Relaxed structures from a DFT study of an O vacancy in a stack of amorphous Ta2O5 between TiN(001) electrodes

They can include metastable forms and reference structures, such as a clean host or a free molecule. Learned potentials proposed many of the starting structures, and made any amorphous part.

A periodic cell (N65O99Ta40Ti65, net moment 1 μB), relaxed in r2SCAN:
269
Lattice="10.79 0 0 0 10.79 0 -0.1678 -0.109 26.7477" pbc="T T T"
Ti 10.097 0.864 0.045
N 1.401 1.351 0.023
N 5.559 2.147 0.005
N 3.059 3.82 0.031
Ti 5.119 4.263 0.044
N 0.576 5.486 0.043
Ti 2.704 5.842 0.022
Ti 8.461 9.282 0.041
N 10.499 9.646 0.002
Ti 5.961 0.059 0.09
N 8.036 0.496 0.075
Ti 7.637 2.58 0.08
N 7.199 4.666 0.064
N 4.71 6.305 0.081
Ti 6.697 6.658 0.07
Ti 0.143 7.562 0.063
Ti 4.257 8.417 0.095
Ti 1.785 10.128 0.088
N 3.869 10.475 0.13
Ti 9.687 3.028 2.034
Ti 8.873 7.122 2.024
N 10.106 0.93 2.119
N 3.465 1.76 2.122
Ti 5.553 2.153 2.104
N 7.615 2.581 2.142
N 0.982 3.422 2.089
N 5.13 4.239 2.124
Ti 7.209 4.65 2.144
N 9.281 5.077 2.109
Ti 0.567 5.493 2.111
N 2.636 5.898 2.114
N 6.782 6.737 2.089
N 0.152 7.568 2.122
Ti 2.224 7.977 2.103
Ti 6.347 8.828 2.054
N 8.446 9.218 2.084
Ti 10.514 9.643 2.12
N 1.797 10.063 2.137
N 5.959 0.096 2.166
Ti 8.037 0.514 2.169
Ti 1.398 1.349 2.158
Ti 3.048 3.827 2.156
Ti 4.701 6.306 2.153
N 4.288 8.397 2.159
Ti 3.869 10.49 2.174
Ti 10.108 0.927 4.25
N 1.391 1.346 4.242
Ti 7.625 2.589 4.222
N 9.694 3.008 4.204
Ti 0.968 3.413 4.232
N 3.049 3.832 4.233
Ti 5.123 4.245 4.245
N 7.207 4.666 4.217
Ti 2.635 5.909 4.246
N 4.709 6.327 4.234
Ti 6.784 6.754 4.21
N 8.865 7.154 4.19
Ti 0.131 7.581 4.194
N 2.218 7.985 4.231
N 6.376 8.816 4.228
Ti 8.447 9.222 4.206
Ti 1.793 10.059 4.221
Ti 5.963 0.095 4.274
N 8.034 0.512 4.256
Ti 3.474 1.764 4.273
N 5.546 2.169 4.254
Ti 9.288 5.081 4.264
N 0.56 5.5 4.25
Ti 4.312 8.402 4.257
N 10.517 9.642 4.271
N 3.88 10.475 4.287
Ti 8.038 0.511 6.347
Ti 1.391 1.339 6.326
Ti 3.032 3.829 6.315
N 5.123 4.26 6.325
Ti 7.217 4.673 6.29
N 9.272 5.088 6.324
Ti 4.708 6.359 6.327
N 6.785 6.755 6.329
Ti 8.856 7.165 6.334
N 0.144 7.572 6.34
Ti 2.214 7.99 6.347
N 1.803 10.06 6.339
N 5.97 0.094 6.389
N 10.11 0.93 6.385
N 3.467 1.768 6.368
Ti 5.573 2.163 6.418
N 7.631 2.595 6.357
Ti 9.683 3.013 6.354
N 0.966 3.422 6.365
Ti 0.547 5.515 6.396
N 2.635 5.914 6.352
N 4.299 8.402 6.391
Ti 6.388 8.839 6.369
N 8.448 9.229 6.38
Ti 10.523 9.62 6.449
Ti 3.886 10.471 6.408
Ti 5.125 4.349 8.342
N 7.199 4.681 8.332
N 1.397 1.36 8.432
Ti 3.373 1.881 8.421
Ti 7.699 2.656 8.448
N 3.036 3.856 8.408
Ti 9.222 5.087 8.361
Ti 2.667 5.895 8.389
Ti 6.767 6.768 8.423
N 8.85 7.15 8.42
N 2.225 7.973 8.414
Ti 1.78 10.048 8.432
Ti 6.119 0.058 8.467
N 8.058 0.536 8.49
Ti 10.088 0.993 8.476
N 5.565 2.205 8.496
N 9.702 3.016 8.464
Ti 0.955 3.356 8.456
N 4.688 6.327 8.451
Ti 0.156 7.558 8.47
Ti 4.309 8.306 8.496
N 6.38 8.807 8.486
Ti 8.406 9.17 8.54
N 10.493 9.652 8.498
N 3.9 10.496 8.519
N 0.562 5.471 8.558
O 6.613 6.364 10.385
O 3.646 1.728 10.494
Ta 5.714 2.241 10.538
O 4.948 4.133 10.451
O 9.349 5.107 10.478
O 1.8 10.016 10.515
Ta 3.659 10.546 10.5
O 5.839 0.273 10.569
O 7.389 3.206 10.607
O 0.228 7.524 10.585
Ta 10.646 9.51 10.559
O 10.389 0.818 10.692
O 0.887 3.442 10.664
Ta 0.458 5.594 10.655
O 2.479 5.72 10.724
O 4.23 8.654 10.677
O 8.65 9.19 10.692
Ta 7.633 5.264 11.338
Ta 3.959 5.104 11.686
Ta 0.452 2.048 11.91
O 8.282 6.863 12.333
O 4.627 6.649 12.384
O 5.589 2.007 12.505
O 4.223 10.48 12.544
O 1.47 0.633 12.648
O 0.187 5.311 12.591
Ta 8.313 8.716 12.637
O 10.295 9.313 12.575
O 6.438 4.662 12.727
Ta 4.205 8.493 12.717
O 6.355 9.081 12.681
O 9.766 2.631 12.942
O 2.361 8.69 12.952
Ta 6.022 0.306 13.123
O 3.517 4.068 13.114
O 7.98 0.154 13.169
O 1.344 3.104 13.602
Ta 1.059 9.909 13.871
Ta 10.547 4.24 14.093
O 7.361 2.518 14.306
O 10.39 0.273 14.537
O 8.649 8.489 14.512
Ta 6.499 4.182 14.578
O 4.469 8.178 14.574
Ta 8.813 1.256 14.686
O 5.607 0.107 14.91
Ta 2.753 3.817 14.937
O 0.475 8.377 14.924
O 9.817 5.883 14.97
O 6.219 6.072 14.987
O 4.912 3.578 15.344
O 3.438 5.618 15.338
O 2.092 10.504 15.331
O 9.625 2.933 15.517
O 1.03 4.32 15.689
Ta 9.815 7.548 15.732
O 2.898 2.185 15.868
Ta 4.734 6.882 15.934
O 7.9 0.358 15.995
O 7.175 4.155 16.533
Ta 6.074 10.631 16.814
Ta 2.154 0.77 16.947
O 8.129 7.428 16.88
O 5.45 8.746 16.936
O 0.515 1.599 16.99
O 5.792 1.72 17.259
O 3.357 7.35 17.283
Ta 10.339 3.363 17.353
O 4.098 10.699 17.445
Ta 5.548 3.532 17.488
O 9.313 5.015 17.533
O 5.674 5.862 17.499
O -0.031 7.721 17.501
Ta 7.63 5.902 17.724
O 3.695 3.84 17.805
O 1.885 9.739 17.891
Ta 3.684 8.892 18.225
O 1.004 4.024 18.3
O 7.223 10.421 18.33
O 10.071 10.185 18.401
O 9.435 2.655 18.789
O 2.348 1.543 18.866
Ta 0.454 8.739 19.004
O 6.117 3.695 19.227
Ta 2.559 3.711 19.329
O 7.8 6.396 19.539
O 4.978 8.896 19.632
Ta 8.603 10.303 19.631
O 2.433 8.156 19.716
O 2.743 5.384 20.013
O 9.441 8.538 19.986
O 0.373 7.038 20.257
O 1.024 10.335 20.348
O 6.029 1.03 20.402
O 3.839 2.789 20.537
O 9.711 4.791 20.548
Ta 2.118 0.922 20.724
O 9.239 0.935 20.681
Ta 9.309 6.609 20.718
O 1.213 2.929 20.808
Ta 9.394 2.877 20.803
O 7.371 9.538 20.894
Ta 5.547 10.061 21
O 3.655 -0.015 21.1
Ta 5.697 2.845 21.063
O 7.665 3.094 21.215
Ta 2.18 6.841 21.245
O 5.601 4.513 22.117
O 3.825 6.503 22.122
O 1.111 5.415 22.229
O 8.899 6.826 22.491
O 1.514 1.306 22.618
O 9.996 2.96 22.645
O 5.48 1.922 22.727
O 1.84 8.053 22.677
O 5.478 9.236 22.677
O 10.341 9.822 22.749
Ta 1.353 3.64 22.795
O 3.112 3.907 23.048
Ta 4.628 5.363 23.468
Ta 0.461 0.118 23.729
O 5.854 6.689 24.22
Ta 9.029 6.952 24.495
O 7.877 8.543 24.47
Ta 5.903 8.777 24.501
Ta 5.375 1.913 24.611
Ta 9.328 3.023 24.635
O 0.674 3.417 24.609
O 9.021 5 24.578
O 2.844 6.043 24.648
Ta 2.116 7.815 24.579
O 9.921 1.054 24.713
O 7.49 2.483 24.691
O 0.059 7.396 24.672
O 5.852 -0.034 24.779
O 3.56 1.598 24.803
O 5.093 3.951 24.766
O 3.963 8.465 24.756
O 1.611 9.814 24.767
N 8.681 7.047 26.61
N 6.167 8.664 26.644
Ti 3.244 1.621 26.707
N 9.536 2.902 26.673
Ti 0.897 3.351 26.717
Ti 9.093 4.977 26.725
N 2.044 7.864 26.709

A periodic cell (N65O99Ta40Ti65, net moment 0.9 μB), relaxed in r2SCAN:
269
Lattice="10.79 0 0 0 10.79 0 -0.1678 -0.109 26.7477" pbc="T T T"
Ti 10.096 0.868 0.049
N 1.399 1.355 0.026
N 5.558 2.15 0.011
N 3.057 3.823 0.034
Ti 5.117 4.266 0.048
N 0.574 5.489 0.048
Ti 2.702 5.845 0.023
Ti 8.459 9.285 0.043
N 10.498 9.649 0.004
Ti 5.96 0.062 0.095
N 8.034 0.5 0.079
Ti 7.637 2.584 0.083
N 7.197 4.669 0.07
N 4.708 6.308 0.086
Ti 6.696 6.661 0.072
Ti 0.141 7.566 0.064
Ti 4.255 8.42 0.096
Ti 1.784 10.131 0.09
N 3.867 10.478 0.133
Ti 9.684 3.032 2.038
Ti 8.87 7.125 2.026
N 10.104 0.935 2.123
N 3.464 1.764 2.126
Ti 5.552 2.159 2.108
N 7.613 2.586 2.147
N 0.979 3.426 2.092
N 5.129 4.243 2.132
Ti 7.206 4.654 2.149
N 9.279 5.081 2.112
Ti 0.564 5.496 2.115
N 2.634 5.902 2.116
N 6.779 6.741 2.092
N 0.149 7.572 2.125
Ti 2.221 7.98 2.104
Ti 6.345 8.831 2.058
N 8.444 9.222 2.086
Ti 10.512 9.648 2.121
N 1.795 10.067 2.138
N 5.957 0.101 2.17
Ti 8.035 0.519 2.173
Ti 1.395 1.354 2.162
Ti 3.045 3.831 2.158
Ti 4.699 6.309 2.157
N 4.285 8.401 2.16
Ti 3.866 10.494 2.176
Ti 10.106 0.932 4.25
N 1.389 1.351 4.246
Ti 7.622 2.595 4.231
N 9.692 3.013 4.209
Ti 0.967 3.417 4.238
N 3.047 3.837 4.239
N 7.204 4.671 4.229
N 0.557 5.504 4.249
Ti 2.633 5.912 4.25
N 4.707 6.332 4.237
Ti 6.782 6.758 4.215
N 8.861 7.159 4.192
Ti 0.128 7.587 4.201
N 2.215 7.99 4.23
N 6.373 8.821 4.229
Ti 8.444 9.228 4.208
Ti 1.79 10.065 4.222
Ti 5.96 0.101 4.277
N 8.032 0.517 4.259
Ti 3.472 1.77 4.278
N 5.544 2.175 4.262
Ti 5.123 4.249 4.255
Ti 9.283 5.085 4.273
Ti 4.309 8.407 4.259
N 10.514 9.648 4.272
N 3.877 10.481 4.289
Ti 8.035 0.518 6.35
Ti 1.389 1.345 6.329
Ti 3.033 3.834 6.326
N 5.122 4.266 6.336
Ti 7.217 4.682 6.311
N 9.271 5.094 6.329
Ti 4.703 6.362 6.329
N 6.781 6.76 6.332
Ti 8.853 7.17 6.335
N 0.14 7.577 6.338
Ti 2.209 7.997 6.344
N 1.799 10.066 6.339
N 5.966 0.101 6.391
N 10.107 0.937 6.387
N 3.464 1.775 6.374
Ti 5.569 2.171 6.431
N 7.629 2.602 6.367
Ti 9.681 3.019 6.36
N 0.965 3.428 6.37
Ti 0.543 5.518 6.382
N 2.63 5.919 6.352
N 4.294 8.408 6.389
Ti 6.383 8.845 6.367
N 8.445 9.236 6.379
Ti 3.881 10.478 6.411
Ti 10.519 9.627 6.452
N 1.395 1.365 8.437
Ti 3.372 1.883 8.427
N 3.039 3.863 8.427
Ti 5.117 4.355 8.354
N 7.197 4.695 8.394
Ti 9.228 5.095 8.36
Ti 2.659 5.903 8.387
N 4.678 6.335 8.448
Ti 6.76 6.792 8.426
N 8.846 7.16 8.417
N 2.218 7.979 8.409
Ti 1.776 10.053 8.43
Ti 6.111 0.06 8.466
N 8.055 0.54 8.495
Ti 10.089 0.994 8.483
N 5.559 2.206 8.509
Ti 7.7 2.644 8.457
N 9.701 3.02 8.467
Ti 0.954 3.365 8.459
Ti 0.148 7.567 8.457
Ti 4.297 8.314 8.491
N 6.372 8.817 8.479
Ti 8.4 9.182 8.537
N 10.489 9.658 8.501
N 3.896 10.503 8.523
N 0.554 5.48 8.566
O 6.575 6.472 10.378
O 3.648 1.735 10.518
O 5.028 4.17 10.498
O 9.34 5.11 10.479
O 1.793 10.001 10.507
Ta 3.644 10.537 10.502
O 5.836 0.257 10.592
Ta 5.701 2.217 10.551
O 7.401 3.154 10.594
O 0.208 7.528 10.574
Ta 10.629 9.534 10.564
O 10.392 0.822 10.705
O 0.904 3.441 10.665
Ta 0.439 5.611 10.69
O 2.457 5.772 10.652
O 4.213 8.647 10.669
O 8.639 9.183 10.678
Ta 7.554 5.216 11.186
Ta 3.905 5.126 11.639
Ta 0.485 2.055 11.923
O 8.306 6.798 12.267
O 4.619 6.624 12.377
O 5.627 1.991 12.532
O 4.204 10.449 12.546
O 1.455 0.566 12.629
O 0.305 5.306 12.587
Ta 8.307 8.616 12.6
O 10.271 9.281 12.57
O 6.585 4.696 12.74
Ta 4.167 8.471 12.71
O 6.374 9.046 12.656
O 9.812 2.686 12.945
O 2.334 8.644 12.948
Ta 6.026 0.259 13.095
O 3.501 4.121 13.089
O 7.972 0.198 13.184
O 1.424 2.978 13.606
Ta 1.034 9.892 13.869
Ta -0.07 4.192 14.122
O 7.453 2.633 14.31
O 10.384 0.269 14.535
O 8.635 8.406 14.487
Ta 6.482 4.206 14.593
O 4.469 8.182 14.561
Ta 8.817 1.272 14.675
O 5.63 0.089 14.891
Ta 2.783 3.825 14.947
O 9.821 5.806 14.908
O 0.454 8.332 14.912
O 6.228 6.092 14.994
O 4.897 3.565 15.291
O 3.452 5.634 15.343
O 2.069 10.473 15.331
O 9.678 2.939 15.504
Ta 9.808 7.479 15.698
O 1.068 4.215 15.793
O 2.915 2.143 15.85
Ta 4.739 6.905 15.941
O 7.893 0.409 15.995
O 7.162 4.158 16.518
Ta 6.069 10.645 16.806
Ta 2.165 0.767 16.933
O 8.132 7.414 16.868
O 5.447 8.746 16.927
O 0.525 1.599 17.009
O 5.776 1.734 17.242
Ta 10.367 3.364 17.346
O 3.361 7.343 17.289
O 4.1 10.697 17.445
Ta 5.536 3.546 17.502
O 9.31 5.014 17.509
O 5.673 5.853 17.503
O -0.036 7.694 17.48
Ta 7.634 5.899 17.728
O 3.678 3.835 17.778
O 1.89 9.724 17.89
Ta 3.685 8.888 18.23
O 7.221 10.422 18.313
O 0.987 4.048 18.357
O 10.07 10.165 18.379
O 9.444 2.665 18.789
O 2.359 1.542 18.867
Ta 0.453 8.719 18.975
O 6.117 3.694 19.226
Ta 2.561 3.706 19.332
O 7.805 6.397 19.539
O 4.982 8.889 19.631
Ta 8.607 10.292 19.615
O 2.437 8.145 19.715
O 2.771 5.377 20.02
O 9.449 8.531 19.979
O 0.378 7.024 20.245
O 1.019 10.325 20.337
O 6.032 1.025 20.403
O 3.851 2.791 20.537
O 9.705 4.787 20.558
Ta 2.113 0.907 20.714
O 9.238 0.923 20.666
Ta 9.316 6.607 20.72
O 1.225 2.921 20.812
Ta 9.395 2.869 20.793
O 7.371 9.526 20.872
Ta 5.55 10.057 20.997
O 3.655 -0.028 21.088
Ta 5.698 2.836 21.08
O 7.665 3.085 21.206
Ta 2.183 6.834 21.24
O 5.609 4.511 22.125
O 3.829 6.505 22.128
O 1.114 5.406 22.222
O 8.906 6.831 22.494
O 1.518 1.295 22.615
O 9.999 2.95 22.642
O 5.478 1.914 22.734
O 1.839 8.044 22.675
O 5.489 9.24 22.678
Ta 1.357 3.632 22.794
O 10.338 9.82 22.751
O 3.116 3.907 23.051
Ta 4.63 5.364 23.47
Ta 0.459 0.117 23.728
O 5.856 6.69 24.226
Ta 9.028 6.954 24.496
O 7.877 8.546 24.474
Ta 5.903 8.779 24.504
Ta 5.373 1.915 24.622
Ta 9.329 3.023 24.631
O 0.674 3.417 24.608
O 9.021 5.001 24.58
Ta 2.115 7.815 24.577
O 9.92 1.055 24.716
O 7.49 2.485 24.694
O 2.841 6.044 24.652
O 0.059 7.397 24.673
O 5.851 -0.032 24.784
O 3.558 1.601 24.809
O 5.092 3.953 24.771
O 3.963 8.467 24.755
O 1.609 9.814 24.768
N 8.68 7.05 26.614
N 6.166 8.667 26.648
Ti 3.24 1.625 26.713
N 9.535 2.906 26.672
Ti 0.894 3.354 26.718
Ti 9.091 4.981 26.727
N 2.043 7.867 26.71

A periodic cell (N65O99Ta40Ti65), relaxed in HSE06:
269
Lattice="10.79 0 0 0 10.79 0 -0.1678 -0.109 26.7477" pbc="T T T"
N 1.404 1.351 0.034
Ti 1.06 3.45 0.014
N 3.05 3.807 0.044
Ti 2.721 5.834 0.044
N 10.494 9.646 0.01
Ti 5.952 0.024 0.114
N 8.029 0.498 0.102
Ti 10.082 0.839 0.064
N 5.549 2.147 0.059
Ti 7.657 2.567 0.108
Ti 5.087 4.289 0.065
N 7.201 4.667 0.111
N 0.561 5.479 0.062
N 4.706 6.316 0.09
Ti 6.689 6.659 0.121
Ti 0.127 7.571 0.116
Ti 4.268 8.384 0.105
Ti 8.462 9.307 0.081
Ti 1.772 10.148 0.12
N 3.867 10.476 0.155
Ti 9.66 3.061 2.023
Ti 8.877 7.082 2.033
Ti 6.315 8.852 2.023
N 10.103 0.932 2.113
N 3.461 1.764 2.126
Ti 5.548 2.142 2.104
N 0.981 3.423 2.083
N 5.13 4.237 2.136
N 9.278 5.074 2.127
Ti 0.555 5.518 2.116
N 2.632 5.895 2.121
N 6.776 6.737 2.103
N 0.16 7.567 2.124
Ti 2.248 7.978 2.095
N 8.438 9.217 2.092
Ti 10.525 9.611 2.143
N 1.795 10.056 2.126
N 5.957 0.099 2.183
Ti 8.02 0.545 2.206
Ti 1.408 1.333 2.178
N 7.606 2.577 2.16
Ti 3.05 3.836 2.164
Ti 7.212 4.618 2.173
Ti 4.7 6.296 2.165
N 4.289 8.393 2.175
Ti 3.858 10.496 2.179
Ti 0.116 7.586 4.127
N 8.031 0.509 4.246
N 1.396 1.341 4.232
N 5.543 2.168 4.25
Ti 7.616 2.573 4.216
N 9.69 3.01 4.191
Ti 0.987 3.401 4.2
N 3.048 3.828 4.218
N 7.212 4.667 4.244
N 0.556 5.499 4.24
Ti 2.649 5.891 4.236
N 4.709 6.325 4.226
Ti 6.769 6.773 4.198
N 8.872 7.148 4.192
N 2.212 7.989 4.222
N 6.375 8.817 4.206
Ti 8.432 9.234 4.204
Ti 1.789 10.074 4.171
Ti 5.966 0.07 4.279
Ti 10.109 0.936 4.258
Ti 3.462 1.793 4.296
Ti 5.1 4.263 4.261
Ti 9.306 5.054 4.309
Ti 4.346 8.375 4.273
N 10.519 9.64 4.274
N 3.876 10.478 4.278
Ti 8.038 0.523 6.289
N 10.11 0.922 6.35
Ti 1.39 1.3 6.276
N 3.466 1.767 6.344
N 7.635 2.601 6.345
Ti 9.655 3.037 6.336
N 0.968 3.42 6.339
Ti 3.05 3.813 6.287
N 5.125 4.269 6.313
Ti 7.218 4.677 6.303
N 9.271 5.093 6.308
N 2.634 5.915 6.32
Ti 4.72 6.366 6.297
N 6.794 6.76 6.306
Ti 8.859 7.138 6.317
N 0.147 7.564 6.319
Ti 2.212 8.018 6.315
Ti 6.393 8.851 6.346
N 1.8 10.062 6.317
N 5.967 0.095 6.363
Ti 5.602 2.168 6.428
Ti 0.529 5.551 6.362
N 4.293 8.404 6.355
N 8.457 9.23 6.351
Ti 10.548 9.571 6.406
Ti 3.858 10.475 6.382
Ti 5.072 4.376 8.306
Ti 9.324 5.043 8.309
Ti 2.671 5.88 8.297
Ti 6.109 0.039 8.404
N 8.054 0.533 8.437
Ti 10.09 1.015 8.37
N 1.393 1.344 8.391
Ti 3.361 1.882 8.361
Ti 7.687 2.576 8.432
N 9.711 2.996 8.436
Ti 0.976 3.341 8.39
N 3.044 3.86 8.384
N 4.671 6.333 8.403
Ti 6.746 6.861 8.381
N 8.879 7.157 8.356
N 2.218 7.977 8.373
Ti 4.327 8.31 8.41
N 10.492 9.643 8.436
Ti 1.793 10.037 8.433
N 5.546 2.201 8.465
N 7.226 4.721 8.53
N 0.601 5.452 8.54
Ti 0.164 7.55 8.483
N 6.368 8.83 8.466
Ti 8.386 9.177 8.466
N 3.907 10.505 8.489
O 6.596 6.632 10.273
O 4.969 4.159 10.364
O 9.382 5.07 10.412
O 3.646 1.739 10.485
Ta 5.676 2.193 10.468
O 7.42 3.056 10.525
Ta 10.663 9.416 10.489
O 1.761 10.074 10.519
Ta 3.638 10.551 10.46
O 5.827 0.264 10.605
O 10.222 0.759 10.581
O 0.871 3.37 10.583
O 0.274 7.463 10.594
O 8.699 9.111 10.593
Ta 7.502 5.142 10.746
Ta 0.482 5.546 10.664
O 4.167 8.69 10.694
O 2.471 5.482 10.911
Ta 0.316 1.947 11.688
Ta 4.069 5.029 11.761
O 8.305 6.687 12.12
O 6.35 4.809 12.283
O 4.494 6.698 12.265
O 5.705 2.061 12.541
Ta 8.372 8.442 12.5
O 10.274 9.309 12.528
O 4.216 10.465 12.543
O 1.364 0.781 12.643
O 0.211 5.228 12.558
O 6.574 9.158 12.587
Ta 4.055 8.53 12.713
Ta 6.091 0.271 13.03
O 10.028 2.726 13.033
O 2.267 8.729 13.034
O 7.954 0.631 13.221
O 4.134 4.088 13.401
O 1.802 3.538 13.77
Ta 0.906 9.985 13.922
Ta 6.143 4.181 14.069
Ta 0.093 4.237 14.185
O 7.614 3.152 14.338
O 8.67 8.29 14.393
O 4.682 8.14 14.453
O 10.292 0.37 14.568
Ta 8.828 1.533 14.695
O 5.703 0.091 14.84
O 6.299 5.847 14.849
O 10.095 5.872 14.918
O 0.38 8.519 14.993
Ta 3.007 3.916 15.309
O 3.625 5.742 15.34
O 2.016 10.569 15.307
O 9.841 3.102 15.521
O 5.089 3.538 15.578
Ta 9.8 7.481 15.742
O 3.029 2.089 15.888
O 1.19 4.376 15.915
Ta 4.959 6.971 15.948
O 7.828 0.756 15.99
O 8.108 7.302 16.744
Ta 6.067 10.712 16.771
O 5.525 8.752 16.863
Ta 2.191 0.78 16.956
O 0.605 1.698 17.038
O 3.508 7.333 17.219
O 5.715 1.706 17.4
Ta 10.596 3.513 17.431
O 5.836 5.827 17.369
O 4.109 10.638 17.375
Ta 5.54 3.543 17.517
O 3.544 4.001 17.477
O 9.552 5.183 17.491
O -0.063 7.792 17.503
O 7.363 3.922 17.61
Ta 7.784 5.828 17.833
O 1.914 9.73 17.867
Ta 3.686 8.869 18.206
O 7.261 10.394 18.206
O 10.07 10.218 18.4
O 1.201 4.029 18.476
O 9.633 2.802 18.845
O 2.514 1.577 18.865
Ta 0.461 8.786 19.017
Ta 2.883 3.657 19.33
O 5.061 3.689 19.358
O 7.845 6.481 19.574
O 4.951 8.909 19.606
Ta 8.574 10.311 19.582
O 2.433 8.108 19.658
O 9.474 8.598 20.023
O 2.843 5.309 20.105
O 0.384 7.071 20.271
O 1.048 10.391 20.276
O 5.936 1.004 20.433
O 9.07 0.997 20.617
O 9.633 4.859 20.637
Ta 2.15 0.967 20.764
O 1.236 2.923 20.834
Ta 9.253 2.932 20.754
O 7.459 3.209 20.796
Ta 9.344 6.682 20.79
O 7.313 9.522 20.78
O 3.642 2.556 20.881
Ta 5.499 10.036 21.027
Ta 5.562 2.781 21.18
Ta 2.192 6.79 21.244
O 3.609 10.69 21.178
O 5.53 4.456 22.191
O 1.094 5.419 22.189
O 3.826 6.503 22.164
O 1.471 1.291 22.643
O 9.838 2.969 22.604
O 8.925 6.893 22.552
Ta 1.316 3.629 22.743
O 1.836 7.997 22.691
O 5.545 9.222 22.702
O 10.326 9.845 22.746
O 5.547 1.868 22.809
O 3.029 3.941 23.133
Ta 4.583 5.368 23.53
Ta 0.43 0.115 23.752
O 5.821 6.684 24.243
O 7.88 8.531 24.526
O 0.602 3.39 24.566
O 9.001 5.012 24.596
Ta 9.035 6.955 24.551
Ta 2.127 7.833 24.591
Ta 5.904 8.772 24.553
O 9.899 1.048 24.75
Ta 5.433 1.906 24.713
O 7.478 2.479 24.736
Ta 9.33 3.039 24.664
O 2.839 6.056 24.682
O 0.054 7.404 24.726
O 5.852 -0.048 24.812
O 5.083 3.944 24.815
O 3.953 8.476 24.759
O 1.588 9.808 24.782
O 3.591 1.603 24.852
N 8.679 7.043 26.643
Ti 3.23 1.644 26.69
N 9.545 2.895 26.702
Ti 9.095 4.962 26.717
N 2.03 7.867 26.716
N 6.179 8.645 26.67
